Relaxed structures from a DFT study of these cases:
- AlCl3 adsorbed on a full inhibitor layer of (dimethylamino)trimethylsilane (bound by SiMe3(NMe2) + H* → SiC3H9* + C2H7N; 2.8 per nm²) on amorphous SiO2 with 4.1 OH per nm²
- the reaction O-[C3H9Si]* + AlCl3 → O-AlCl2* + [C3H9Si]Cl at a full inhibitor layer of (dimethylamino)trimethylsilane (bound by SiMe3(NMe2) + H* → SiC3H9* + C2H7N; 2.8 per nm²) on amorphous SiO2 with 4.1 OH per nm²
- the reaction O-H* + AlCl3 → O-AlCl2* + HCl at a full inhibitor layer of (dimethylamino)trimethylsilane (bound by SiMe3(NMe2) + H* → SiC3H9* + C2H7N; 2.8 per nm²) on amorphous SiO2 with 4.1 OH per nm²
- AlCl3 adsorbed on a full inhibitor layer of (dimethylamino)trimethylsilane (bound by SiMe3(NMe2) + H* → SiC3H9* + C2H7N; 2.8 per nm²), less one molecule per cell, on amorphous SiO2 with 4.1 OH per nm²
- the reaction O-H* + AlCl3 → O-AlCl2* + HCl at a full inhibitor layer of (dimethylamino)trimethylsilane (bound by SiMe3(NMe2) + H* → SiC3H9* + C2H7N; 2.8 per nm²), less one molecule per cell, on amorphous SiO2 with 4.1 OH per nm²
- the reaction O-[C3H9Si]* + AlCl3 → O-AlCl2* + [C3H9Si]Cl at a full inhibitor layer of (dimethylamino)trimethylsilane (bound by SiMe3(NMe2) + H* → SiC3H9* + C2H7N; 2.8 per nm²), less one molecule per cell, on amorphous SiO2 with 4.1 OH per nm²

They can include metastable forms and reference structures, such as a clean host or a free molecule. Learned potentials proposed many of the starting structures, and made any amorphous part.

A slab (AlC12Cl3H44O60Si33), relaxed in r2SCAN+rVV10 with the first 34 atoms held:
153
Lattice="12.0481 0 0 -0.1842 12.0409 0 0 0 27.5" pbc="T T F"
H 6.495 8.504 6
H 1.397 2.37 6.221
H 5.891 4.253 6.189
H 11.44 11.547 6.235
O 0.269 11.591 6.618
O 0.771 2.226 6.933
O 8.161 3.645 7.092
H 10.633 4.226 7.212
Si 6.606 3.958 7.436
Si 6.571 8.685 7.449
Si 0.771 0.764 7.654
O 7.192 10.182 7.743
H 2.94 4.14 7.884
Si 9.444 3.98 8.027
O 5.941 2.668 8.148
O 7.549 7.546 8.092
O 5.076 8.57 8.086
O 2.237 0.405 8.21
O 6.488 5.182 8.481
O 9.145 0.083 8.704
O 11.695 0.874 8.784
O 9.067 5.368 8.81
O 3.884 10.753 8.875
O 9.703 2.679 8.951
Si 7.654 6.183 8.968
Si 7.948 10.878 9
Si 3.326 0.06 9.347
Si 10.2 1.178 9.301
Si 4.285 9.267 9.312
O 8.806 9.659 9.647
O 2.968 8.441 9.835
O 6.863 11.426 10.101
O 5.329 9.28 10.562
O 2.308 11.819 10.685
Si 3.009 4.315 9.329
O 3.002 5.906 9.495
O 4.469 1.167 9.664
Si 5.356 2.521 9.661
O 4.372 3.75 9.987
O 1.787 3.621 10.138
O 7.328 6.461 10.521
Si 2.831 7.038 10.607
O 6.532 2.647 10.785
O 10.336 1.089 10.904
Si 9.195 9.489 11.217
O 1.388 6.797 11.328
O 10.668 10.065 11.453
O 11.748 3.276 11.561
O 4.111 7.058 11.618
O 9.061 3.187 11.728
Si 1.318 3.343 11.662
O 9.028 7.976 11.741
Si 7.109 11.494 11.714
Si 10.464 2.36 11.903
Si 4.989 8.407 11.931
Si 7.617 2.472 11.973
Si 7.699 7.068 11.969
Si 1.981 0.338 12.103
O 7.919 0.89 12.072
O 8.177 10.37 12.098
O 2.016 1.969 12.196
O 0.26 11.967 12.281
O 6.422 7.932 12.521
O 1.727 4.59 12.647
Si 11.408 10.712 12.732
O 5.878 11.284 12.74
Si 1.169 6.12 12.802
O 4.028 9.292 12.884
O 8.052 5.902 13.016
O 0.362 9.518 13.175
O 2.68 11.642 13.233
O 10.698 1.898 13.426
O 7.139 2.895 13.468
O 11.75 6.019 13.508
O 1.893 7.237 13.75
O 10.349 11.318 13.818
H 4.502 2.931 13.886
Si 3.347 10.331 13.924
H 5.172 4.566 14.12
H 10.083 3.867 14.22
Si 1.118 8.594 14.266
Si 5.9 11.381 14.387
Si 10.278 0.749 14.508
Si 8.609 5.601 14.509
C 4.584 3.769 14.577
O 9.278 4.127 14.676
H 3.57 4.155 14.741
O 6.17 0.898 14.769
Si 7.364 1.972 14.795
O 8.738 1.148 14.868
H 1.555 2.382 14.877
O 9.713 6.725 14.925
O 2.289 9.525 14.851
O 4.459 10.895 14.921
Si 11.316 6.609 15.001
O 7.022 10.504 15.105
O -0.073 8.09 15.233
H 5.973 7.623 15.309
O 7.334 5.666 15.491
H 0.405 3.46 15.689
O 11.152 0.835 15.823
H 1.876 11.663 15.848
C 1.166 2.694 15.851
H 3.764 1.324 16.135
H 4.681 8.535 16.126
O 6.94 2.832 16.19
O 11.857 5.721 16.225
C 5.716 8.192 16.201
H 9.058 8.621 16.249
Si 5.191 3.318 16.269
H 1.984 3.165 16.396
H 7.569 5.573 16.425
H 2.657 6.596 16.401
Si 6.834 9.636 16.537
Si 0.418 1.239 16.745
H 4.834 5.682 16.7
C 1.345 11.795 16.787
C 4.312 1.825 16.934
H 2.069 8.136 17.031
C 8.552 9.172 17.043
H 0.755 10.891 16.966
H 5.765 7.508 17.051
C 5.063 4.83 17.337
C 2.165 7.072 17.253
H 9.136 10.07 17.261
H 5 1.102 17.367
H 4.923 10.814 17.563
H 2.092 11.869 17.58
H 3.612 2.11 17.722
Si 0.522 6.278 17.652
H 11.223 8.36 17.838
Al 7.79 2.733 17.883
H 5.944 5.073 17.93
H 8.548 8.55 17.941
C 5.959 10.626 17.851
Cl 8.822 0.908 17.961
Cl 8.978 4.503 18.003
H 4.246 4.688 18.049
H 2.841 6.983 18.107
H 6.442 11.568 18.103
H 1.444 4.077 18.367
C 11.966 1.59 18.494
C 11.433 7.497 18.472
H 11.228 2.383 18.59
H 10.483 7.034 18.744
C 0.8 4.846 18.793
H 5.936 10.024 18.765
H 11.547 0.688 18.943
H 0.803 1.869 19.073
H 11.91 4.379 19.091
Cl 6.325 2.713 19.412
H 11.896 7.866 19.393
H 1.286 5.221 19.698

A slab (AlC12Cl3H44O60Si33), relaxed in r2SCAN+rVV10 with the first 34 atoms held:
153
Lattice="12.0481 0 0 -0.1842 12.0409 0 0 0 27.5" pbc="T T F"
H 6.495 8.504 6
H 1.397 2.37 6.221
H 5.891 4.253 6.189
H 11.44 11.547 6.235
O 0.269 11.591 6.618
O 0.771 2.226 6.933
O 8.161 3.645 7.092
H 10.633 4.226 7.212
Si 6.606 3.958 7.436
Si 6.571 8.685 7.449
Si 0.771 0.764 7.654
O 7.192 10.182 7.743
H 2.94 4.14 7.884
Si 9.444 3.98 8.027
O 5.941 2.668 8.148
O 7.549 7.546 8.092
O 5.076 8.57 8.086
O 2.237 0.405 8.21
O 6.488 5.182 8.481
O 9.145 0.083 8.704
O 11.695 0.874 8.784
O 9.067 5.368 8.81
O 3.884 10.753 8.875
O 9.703 2.679 8.951
Si 7.654 6.183 8.968
Si 7.948 10.878 9
Si 3.326 0.06 9.347
Si 10.2 1.178 9.301
Si 4.285 9.267 9.312
O 8.806 9.659 9.647
O 2.968 8.441 9.835
O 6.863 11.426 10.101
O 5.329 9.28 10.562
O 2.308 11.819 10.685
Si 3.003 4.299 9.329
O 3.013 5.895 9.456
O 4.472 1.162 9.663
Si 5.355 2.519 9.658
O 4.37 3.743 9.989
O 1.791 3.603 10.152
O 7.306 6.46 10.517
Si 2.849 7.019 10.574
O 6.544 2.646 10.76
O 10.338 1.101 10.91
Si 9.218 9.494 11.212
O 1.412 6.774 11.285
O 10.686 10.065 11.493
O 11.747 3.258 11.589
O 4.145 7.025 11.57
Si 1.316 3.319 11.68
O 9.027 7.977 11.71
Si 7.114 11.479 11.714
O 9.045 3.178 11.776
Si 10.455 2.36 11.942
Si 7.695 7.083 11.944
Si 4.98 8.389 11.909
Si 7.596 2.467 11.974
Si 2.017 0.3 12.133
O 7.891 0.882 12.071
O 8.2 10.372 12.097
O 1.996 1.931 12.213
O 0.336 11.842 12.41
O 6.42 7.956 12.526
O 1.744 4.575 12.644
Si 1.193 6.113 12.762
Si 11.392 10.648 12.829
O 5.907 11.212 12.767
O 4.005 9.235 12.873
O 8.013 5.963 13.048
O 2.805 11.627 13.221
O 10.69 1.847 13.447
O 7.043 2.868 13.445
O 11.745 6.071 13.387
O 0.187 9.375 13.363
O 1.946 7.216 13.704
Si 3.363 10.277 13.931
O 10.33 11.302 13.89
Si 1.13 8.49 14.347
Si 5.917 11.321 14.402
Si 10.189 0.751 14.525
Si 8.349 6.146 14.637
H 6.588 7.485 14.672
O 6.067 0.833 14.809
O 8.629 1.124 14.809
Si 7.235 1.948 14.783
H 4.122 3.06 14.82
H 4.841 4.678 14.813
O 9.739 6.971 14.786
O 2.252 9.538 14.838
Si 11.279 6.509 14.908
O 4.532 10.701 14.954
H 1.884 0.685 15.064
O 7.118 10.516 15.119
O 7.121 6.992 15.306
O 8.636 4.773 15.396
O 0.104 7.814 15.393
C 4.393 3.912 15.451
H 1.435 2.286 15.643
H 7.952 4.174 15.744
O 10.909 0.873 15.946
H 3.469 4.326 15.864
O 11.556 5.328 15.948
C 1.65 1.262 15.961
H 11.867 10.215 16.031
O 6.987 2.87 16.087
H 9.769 9.502 16.126
H 2.551 1.273 16.576
Si 7.517 10.292 16.712
Si 0.208 0.494 16.848
Si 5.554 3.419 16.817
H 8.793 8.201 16.791
C 9.026 9.26 16.885
C 0.183 10.689 16.942
Cl 3.291 7.436 17.097
H 5.189 9.911 17.119
H 1.22 10.388 17.089
H 6.113 8.318 17.152
H 8.727 0.415 17.33
H 4.688 1.135 17.316
H 6.458 5.674 17.281
H 6.974 0.485 17.531
H 10.101 3.19 17.505
H 1.436 3.488 17.481
C 6.05 9.351 17.505
Si 11.625 5.152 17.604
C 7.666 11.887 17.643
H 2.02 5.129 17.784
H 11.651 10.281 17.771
C 4.857 2.058 17.875
C 6.059 4.851 17.877
H 9.474 9.435 17.866
C 1.232 4.411 18.022
H 9.257 4.66 17.98
C 10.181 4.094 18.113
H 0.275 7.473 18.129
H 10.564 7.323 18.172
H 3.895 2.378 18.285
H 5.195 5.232 18.427
C 11.5 6.819 18.423
C 12.011 1.118 18.579
H 6.811 4.551 18.61
Al 4.203 8.644 18.567
H 6.248 9.472 18.576
H 5.509 1.832 18.721
H 11.981 2.2 18.671
H 7.775 11.662 18.708
H 11.08 0.717 18.991
Cl 3.256 10.477 19.021
H 1.299 4.195 19.092
H 0.782 0.746 19.202
H 10.251 3.799 19.163
H 11.53 6.702 19.51
Cl 4.939 7.606 20.241

A slab (C12H44O60Si33), relaxed in r2SCAN+rVV10 with the first 34 atoms held:
149
Lattice="12.0481 0 0 -0.1842 12.0409 0 0 0 27.5" pbc="T T F"
H 6.495 8.504 6
H 1.397 2.37 6.221
H 5.891 4.253 6.189
H 11.44 11.547 6.235
O 0.269 11.591 6.618
O 0.771 2.226 6.933
O 8.161 3.645 7.092
H 10.633 4.226 7.212
Si 6.606 3.958 7.436
Si 6.571 8.685 7.449
Si 0.771 0.764 7.654
O 7.192 10.182 7.743
H 2.94 4.14 7.884
Si 9.444 3.98 8.027
O 5.941 2.668 8.148
O 7.549 7.546 8.092
O 5.076 8.57 8.086
O 2.237 0.405 8.21
O 6.488 5.182 8.481
O 9.145 0.083 8.704
O 11.695 0.874 8.784
O 9.067 5.368 8.81
O 3.884 10.753 8.875
O 9.703 2.679 8.951
Si 7.654 6.183 8.968
Si 7.948 10.878 9
Si 3.326 0.06 9.347
Si 10.2 1.178 9.301
Si 4.285 9.267 9.312
O 8.806 9.659 9.647
O 2.968 8.441 9.835
O 6.863 11.426 10.101
O 5.329 9.28 10.562
O 2.308 11.819 10.685
Si 3.021 4.3 9.326
O 3.059 5.896 9.458
O 4.473 1.158 9.659
Si 5.363 2.509 9.662
O 4.376 3.733 9.994
O 1.793 3.622 10.14
O 7.281 6.471 10.506
Si 2.867 7.021 10.567
O 6.533 2.618 10.787
O 10.339 1.101 10.904
O 1.415 6.776 11.249
Si 9.184 9.464 11.218
O 11.725 3.292 11.543
O 10.663 10.004 11.498
O 4.126 7.05 11.602
O 9.034 3.17 11.749
Si 1.292 3.328 11.654
O 9 7.948 11.73
Si 7.104 11.477 11.721
Si 10.45 2.372 11.917
Si 4.977 8.412 11.93
Si 7.6 2.443 11.994
Si 7.66 7.062 11.951
Si 1.958 0.304 12.107
O 7.924 0.863 12.08
O 8.169 10.345 12.099
O 1.95 1.935 12.195
O 0.264 11.855 12.295
O 6.405 7.94 12.534
O 1.72 4.576 12.634
Si 1.188 6.118 12.715
Si 11.387 10.641 12.79
O 5.89 11.258 12.775
O 4.007 9.277 12.895
O 7.976 5.867 12.976
O 2.659 11.61 13.243
O 11.717 6.116 13.29
O 0.25 9.412 13.325
O 10.742 1.85 13.407
O 7.08 2.835 13.479
O 1.931 7.198 13.694
Si 3.322 10.309 13.943
O 10.351 11.287 13.876
Si 1.132 8.492 14.319
Si 5.899 11.336 14.423
Si 10.29 0.751 14.498
Si 8.562 5.662 14.47
O 9.251 4.192 14.557
H 5.167 4.302 14.62
Si 7.367 1.958 14.845
Si 11.29 6.498 14.825
O 9.703 6.779 14.813
O 6.21 0.826 14.867
O 8.757 1.116 14.878
O 2.27 9.488 14.882
O 4.436 10.873 14.939
H 10.038 4.118 15.11
O 6.957 10.362 15.144
H 5.482 7.751 15.176
H 6.493 5.698 15.312
O 0.062 7.816 15.337
H 3.744 3.759 15.468
C 4.691 4.287 15.606
O 7.394 5.928 15.555
O 11.198 0.908 15.818
O 11.634 5.269 15.809
H 4.437 5.315 15.883
O 7.134 2.858 16.153
C 5.384 8.151 16.188
H 8.84 8.324 16.258
H 4.375 8.552 16.3
H 10.994 9.917 16.345
Si 6.663 9.467 16.535
H 0.621 10.396 16.645
H 4.442 1.307 16.834
Si 5.751 3.412 16.896
H 5.504 7.323 16.891
C 11.651 10.441 17.04
H 1.634 3.525 17.145
C 8.284 8.755 17.09
Si 11.317 0.161 17.299
H 10.445 3.039 17.335
H 2.2 5.176 17.416
Si 11.802 5.096 17.463
H 8.711 11.849 17.45
C 4.773 1.999 17.611
H 8.906 9.515 17.566
H 4.988 10.951 17.61
H 1.525 1.056 17.746
C 1.467 4.428 17.733
H 9.456 4.427 17.776
H 8.105 7.959 17.818
C 10.424 3.944 17.946
H 6.888 5.369 17.906
C 5.981 10.581 17.868
H 10.657 7.223 18.029
H 11.639 9.885 17.981
C 9.643 0.249 18.113
H 3.886 2.393 18.115
H 0.36 7.427 18.054
H 6.625 11.44 18.068
C 0.581 1.021 18.296
H 9.333 1.276 18.313
H 5.35 1.432 18.345
C 6.286 4.539 18.276
C 11.598 6.741 18.307
H 0.312 2.038 18.576
H 1.661 4.191 18.781
H 5.414 4.946 18.796
H 5.893 10.014 18.8
H 10.466 3.645 18.995
H 6.878 3.984 19.009
H 9.44 11.736 19.055
H 0.762 0.458 19.216
H 11.593 6.605 19.392

A slab (AlC12Cl3H44O60Si33), relaxed in r2SCAN+rVV10 with the first 34 atoms held:
153
Lattice="12.0481 0 0 -0.1842 12.0409 0 0 0 27.5" pbc="T T F"
H 6.495 8.504 6
H 1.397 2.37 6.221
H 5.891 4.253 6.189
H 11.44 11.547 6.235
O 0.269 11.591 6.618
O 0.771 2.226 6.933
O 8.161 3.645 7.092
H 10.633 4.226 7.212
Si 6.606 3.958 7.436
Si 6.571 8.685 7.449
Si 0.771 0.764 7.654
O 7.192 10.182 7.743
H 2.94 4.14 7.884
Si 9.444 3.98 8.027
O 5.941 2.668 8.148
O 7.549 7.546 8.092
O 5.076 8.57 8.086
O 2.237 0.405 8.21
O 6.488 5.182 8.481
O 9.145 0.083 8.704
O 11.695 0.874 8.784
O 9.067 5.368 8.81
O 3.884 10.753 8.875
O 9.703 2.679 8.951
Si 7.654 6.183 8.968
Si 7.948 10.878 9
Si 3.326 0.06 9.347
Si 10.2 1.178 9.301
Si 4.285 9.267 9.312
O 8.806 9.659 9.647
O 2.968 8.441 9.835
O 6.863 11.426 10.101
O 5.329 9.28 10.562
O 2.308 11.819 10.685
Si 3.014 4.308 9.332
O 3.016 5.902 9.482
O 4.47 1.163 9.661
Si 5.361 2.514 9.66
O 4.377 3.742 9.991
O 1.792 3.629 10.153
O 7.33 6.439 10.526
Si 2.851 7.03 10.595
O 6.545 2.619 10.77
O 10.345 1.105 10.909
Si 9.228 9.479 11.203
O 1.409 6.783 11.321
O 10.699 10.054 11.46
O 11.746 3.283 11.58
O 4.133 7.047 11.603
Si 1.314 3.335 11.674
O 9.055 7.962 11.703
Si 7.123 11.456 11.715
O 9.049 3.164 11.768
Si 10.466 2.363 11.94
Si 4.993 8.406 11.923
Si 7.608 2.44 11.979
Si 7.713 7.074 11.956
Si 1.99 0.32 12.116
O 7.904 0.855 12.095
O 8.217 10.355 12.09
O 1.998 1.951 12.197
O 0.288 11.907 12.342
O 6.445 7.974 12.486
O 1.745 4.581 12.664
Si 1.209 6.118 12.797
Si 11.374 10.698 12.78
O 5.92 11.148 12.754
O 4.008 9.261 12.883
O 8.062 5.987 13.081
O 2.727 11.634 13.226
O 0.245 9.462 13.304
O 10.727 1.871 13.447
O 7.078 2.846 13.454
O 11.787 6.026 13.515
O 1.929 7.246 13.736
O 10.28 11.329 13.816
Si 3.369 10.323 13.926
H 4.254 2.257 14.037
H 5.445 5.057 14.25
Si 1.145 8.576 14.307
Si 5.965 11.223 14.399
Si 10.275 0.767 14.544
Si 8.249 6.204 14.702
H 7.162 8.187 14.74
O 6.307 0.72 14.773
Si 7.313 1.958 14.806
O 9.753 6.839 14.944
O 2.29 9.549 14.861
O 4.497 10.822 14.937
O 8.777 1.278 14.977
Si 11.307 6.624 14.956
C 3.975 2.293 15.092
H 2.97 2.728 15.143
H 3.917 5.313 15.082
O 7.016 10.253 15.132
C 4.976 5.083 15.237
O 7.206 7.336 15.192
O 0.067 7.97 15.358
H 3.929 1.274 15.468
O 8.146 4.84 15.469
O 11.214 0.724 15.821
H 5.423 5.895 15.807
O 6.736 2.878 16.051
Si 5.076 3.429 16.066
O 11.805 5.65 16.254
H 11.184 4.792 16.449
H 2.569 6.552 16.464
H 9.488 9.915 16.581
H 1.282 10.671 16.625
H 5.616 8.006 16.831
Si 7.056 10.04 16.831
H 11.712 9.994 16.809
H 2.156 1.205 16.95
Cl 10.249 3.461 16.938
H 8.807 8.318 16.954
H 1.021 2.552 17.056
Al 8.057 4.122 17.09
H 2.061 8.081 17.187
C 8.748 9.38 17.183
C 0.374 10.708 17.226
Si 11.906 0.388 17.289
H 4.703 9.468 17.273
H 6.033 0.099 17.428
H 7.771 0.384 17.383
C 2.126 7.006 17.353
C 5.656 8.945 17.378
C 1.277 1.579 17.477
C 6.823 11.692 17.642
C 4.565 3.509 17.842
Si 0.489 6.256 17.793
H 3.519 3.828 17.867
H 11.084 8.257 17.896
Cl 7.675 5.976 18.171
H 2.828 6.838 18.175
H 9.001 9.512 18.238
H 0.63 10.369 18.234
H 4.642 2.539 18.335
H 5.156 4.223 18.417
H 5.794 8.701 18.436
H 1.552 1.719 18.525
H 1.443 4.066 18.503
C 11.283 7.389 18.519
H 9.66 11.828 18.499
C 10.675 0.474 18.672
H 10.339 6.864 18.689
H 6.879 11.565 18.727
H 10.251 1.463 18.836
Cl 7.746 2.79 18.803
C 0.719 4.784 18.881
H 11.838 4.26 19.103
H 11.644 7.747 19.487
H 11.169 0.155 19.595
H 1.117 5.178 19.822

A slab (AlC12Cl2H43O60Si33), relaxed in r2SCAN+rVV10 with the first 34 atoms held:
151
Lattice="12.0481 0 0 -0.1842 12.0409 0 0 0 27.5" pbc="T T F"
H 6.495 8.504 6
H 1.397 2.37 6.221
H 5.891 4.253 6.189
H 11.44 11.547 6.235
O 0.269 11.591 6.618
O 0.771 2.226 6.933
O 8.161 3.645 7.092
H 10.633 4.226 7.212
Si 6.606 3.958 7.436
Si 6.571 8.685 7.449
Si 0.771 0.764 7.654
O 7.192 10.182 7.743
H 2.94 4.14 7.884
Si 9.444 3.98 8.027
O 5.941 2.668 8.148
O 7.549 7.546 8.092
O 5.076 8.57 8.086
O 2.237 0.405 8.21
O 6.488 5.182 8.481
O 9.145 0.083 8.704
O 11.695 0.874 8.784
O 9.067 5.368 8.81
O 3.884 10.753 8.875
O 9.703 2.679 8.951
Si 7.654 6.183 8.968
Si 7.948 10.878 9
Si 3.326 0.06 9.347
Si 10.2 1.178 9.301
Si 4.285 9.267 9.312
O 8.806 9.659 9.647
O 2.968 8.441 9.835
O 6.863 11.426 10.101
O 5.329 9.28 10.562
O 2.308 11.819 10.685
Si 3.022 4.306 9.326
O 3.057 5.901 9.456
O 4.474 1.158 9.662
Si 5.359 2.51 9.656
O 4.377 3.735 9.997
O 1.795 3.624 10.134
O 7.31 6.437 10.522
Si 2.857 7.02 10.573
O 6.548 2.616 10.762
O 10.334 1.107 10.91
Si 9.216 9.476 11.21
O 1.404 6.755 11.25
O 10.677 10.052 11.506
O 11.744 3.284 11.551
O 4.13 7.044 11.595
Si 1.312 3.333 11.655
O 9.033 7.956 11.693
Si 7.117 11.458 11.719
O 9.045 3.172 11.768
Si 10.466 2.374 11.931
Si 7.691 7.074 11.948
Si 4.982 8.404 11.921
Si 7.609 2.441 11.967
Si 1.97 0.309 12.112
O 7.9 0.858 12.1
O 8.201 10.35 12.097
O 1.977 1.94 12.184
O 0.269 11.897 12.339
O 6.432 7.977 12.495
O 1.756 4.577 12.633
Si 1.189 6.113 12.735
Si 11.364 10.695 12.822
O 5.923 11.17 12.779
O 4.01 9.264 12.886
O 8.017 5.982 13.076
O 2.688 11.608 13.233
O 10.727 1.896 13.442
O 7.056 2.847 13.44
O 11.756 6.04 13.385
O 0.22 9.466 13.368
H 4.43 2.507 13.655
O 1.934 7.243 13.654
Si 3.337 10.297 13.936
O 10.302 11.366 13.879
H 5.516 5.216 14.332
Si 1.134 8.519 14.316
Si 5.94 11.224 14.422
Si 10.275 0.82 14.563
H 3.018 2.89 14.622
C 4.013 2.431 14.66
Si 8.328 6.268 14.663
O 6.286 0.72 14.835
Si 7.289 1.954 14.781
O 9.782 6.976 14.783
H 7.127 8.159 14.825
H 3.892 1.385 14.92
Si 11.305 6.508 14.902
O 2.28 9.504 14.876
O 4.463 10.834 14.936
O 8.758 1.319 14.955
H 3.906 5.419 14.991
O 7.221 7.296 15.248
O 6.98 10.259 15.188
C 4.937 5.168 15.258
O 0.112 7.833 15.347
O 8.363 4.905 15.471
H 2.093 0.24 15.765
O 11.144 0.883 15.895
Si 4.946 3.436 15.9
H 5.312 5.928 15.938
O 6.67 2.94 16.001
O 11.637 5.399 16.015
H 11.418 10.029 15.982
H 2.505 6.042 16.533
H 9.265 9.167 16.537
C 1.792 0.666 16.725
H 1.954 1.741 16.67
H 5.313 8.166 16.731
Al 7.84 4.122 16.89
Si 6.965 10.01 16.879
C 11.793 10.366 16.946
Si 0.033 0.173 17.069
H 0.733 9.925 17.092
H 1.89 7.532 17.24
C 8.517 9.1 17.328
H 4.537 9.657 17.294
H 7.958 0.267 17.435
C 1.946 6.452 17.378
C 5.442 9.051 17.355
H 6.192 0.191 17.49
H 2.463 0.257 17.485
Si 0.263 5.654 17.535
H 8.307 8.043 17.494
H 0.79 3.241 17.641
C 4.299 3.156 17.609
H 3.252 3.47 17.647
H 11.133 9.952 17.707
C 6.924 11.678 17.708
H 4.333 2.094 17.86
Cl 9.185 2.85 17.883
H 10.979 7.682 18.005
H 8.947 9.512 18.244
C 0.454 4.001 18.347
Cl 6.887 5.425 18.262
H 2.538 6.261 18.278
H 4.844 3.717 18.367
H 5.554 8.703 18.386
C 11.14 6.724 18.503
H 10.169 6.236 18.623
H 11.545 3.676 18.748
C 11.507 0.602 18.782
H 6.965 11.533 18.792
H 10.466 0.3 18.92
H 11.597 1.647 19.061
H 1.174 4.05 19.168
H 0.064 0.012 19.478
H 11.533 6.929 19.502

A slab (C12H44O60Si33), relaxed in r2SCAN+rVV10 with the first 34 atoms held:
149
Lattice="12.0481 0 0 -0.1842 12.0409 0 0 0 27.5" pbc="T T F"
H 6.495 8.504 6
H 1.397 2.37 6.221
H 5.891 4.253 6.189
H 11.44 11.547 6.235
O 0.269 11.591 6.618
O 0.771 2.226 6.933
O 8.161 3.645 7.092
H 10.633 4.226 7.212
Si 6.606 3.958 7.436
Si 6.571 8.685 7.449
Si 0.771 0.764 7.654
O 7.192 10.182 7.743
H 2.94 4.14 7.884
Si 9.444 3.98 8.027
O 5.941 2.668 8.148
O 7.549 7.546 8.092
O 5.076 8.57 8.086
O 2.237 0.405 8.21
O 6.488 5.182 8.481
O 9.145 0.083 8.704
O 11.695 0.874 8.784
O 9.067 5.368 8.81
O 3.884 10.753 8.875
O 9.703 2.679 8.951
Si 7.654 6.183 8.968
Si 7.948 10.878 9
Si 3.326 0.06 9.347
Si 10.2 1.178 9.301
Si 4.285 9.267 9.312
O 8.806 9.659 9.647
O 2.968 8.441 9.835
O 6.863 11.426 10.101
O 5.329 9.28 10.562
O 2.308 11.819 10.685
Si 3.01 4.311 9.331
O 3.009 5.904 9.486
O 4.467 1.166 9.662
Si 5.356 2.518 9.657
O 4.374 3.746 9.989
O 1.791 3.624 10.153
O 7.349 6.456 10.529
Si 2.843 7.034 10.6
O 6.548 2.635 10.756
O 10.352 1.094 10.906
Si 9.206 9.499 11.212
O 1.403 6.787 11.326
O 10.682 10.083 11.432
O 11.761 3.272 11.598
O 4.126 7.05 11.607
O 9.062 3.188 11.735
Si 1.335 3.342 11.682
O 9.05 7.987 11.737
Si 7.113 11.497 11.711
Si 10.465 2.362 11.908
Si 5 8.4 11.929
Si 7.611 2.469 11.963
Si 7.724 7.076 11.974
Si 2.011 0.331 12.12
O 7.933 0.889 12.067
O 8.178 10.368 12.09
O 2.032 1.963 12.209
O 0.295 11.95 12.339
O 6.436 7.932 12.517
O 1.754 4.591 12.662
Si 11.389 10.717 12.737
O 5.872 11.296 12.727
Si 1.203 6.127 12.808
O 4.031 9.273 12.889
O 8.108 5.944 13.044
O 0.288 9.499 13.236
O 2.745 11.648 13.239
O 10.665 1.901 13.441
O 7.078 2.9 13.428
O 11.79 6.022 13.525
O 1.92 7.268 13.737
O 10.276 11.331 13.761
Si 3.383 10.325 13.937
H 10.016 3.797 14.105
Si 1.126 8.601 14.285
Si 5.929 11.388 14.373
Si 10.177 0.741 14.481
H 4.238 3.035 14.455
Si 8.662 5.616 14.535
O 9.337 4.145 14.689
H 4.86 4.677 14.68
O 6.113 0.899 14.784
Si 7.276 2.024 14.802
O 8.662 1.179 14.873
O 2.277 9.571 14.859
O 4.531 10.808 14.944
Si 11.364 6.58 15.027
O 9.766 6.74 14.959
O 7.147 10.559 14.987
H 1.547 1.971 15.096
C 4.361 3.843 15.181
O 0.006 8.041 15.304
H 3.36 4.171 15.468
O 7.458 5.641 15.603
O 11.022 0.721 15.822
H 0.651 3.304 15.841
H 9.582 9.007 15.751
H 7.317 4.754 15.971
C 1.203 2.384 16.05
O 6.918 2.95 16.086
O 11.908 5.653 16.231
H 6.565 7.735 16.194
H 2.889 6.173 16.378
Si 7.478 10.02 16.535
H 1.472 11.247 16.461
H 2.094 2.643 16.619
C 9.281 9.617 16.601
H 9.893 10.522 16.605
Si 5.356 3.295 16.656
H 2.376 7.811 16.78
H 5.333 8.849 16.811
H 4.392 0.997 16.852
Si 0.142 1.123 16.909
C 6.385 8.56 16.884
C 2.399 6.781 17.14
C 0.942 11.645 17.329
H 7.783 0.276 17.491
C 4.629 1.821 17.527
H 5.784 5.621 17.47
H 9.504 9.055 17.511
Si 0.706 6.146 17.6
H 0.298 10.852 17.72
C 7.089 11.384 17.745
H 6.016 11.578 17.786
C 5.544 4.654 17.913
H 6.559 8.183 17.896
H 11.673 8.36 17.87
H 3.711 2.122 18.039
H 3.042 6.77 18.025
H 1.691 11.872 18.093
H 10.665 2.592 18.185
H 5.317 1.458 18.293
H 1.413 3.857 18.307
C 11.27 1.712 18.414
H 4.6 4.759 18.455
C 11.79 7.469 18.487
H 6.316 4.408 18.646
H 10.592 0.916 18.736
H 7.409 11.092 18.749
C 0.887 4.701 18.752
H 10.796 7.116 18.773
H 11.968 4.348 19.11
H 11.927 1.952 19.251
H 0.268 7.758 19.401
H 1.461 5.031 19.623
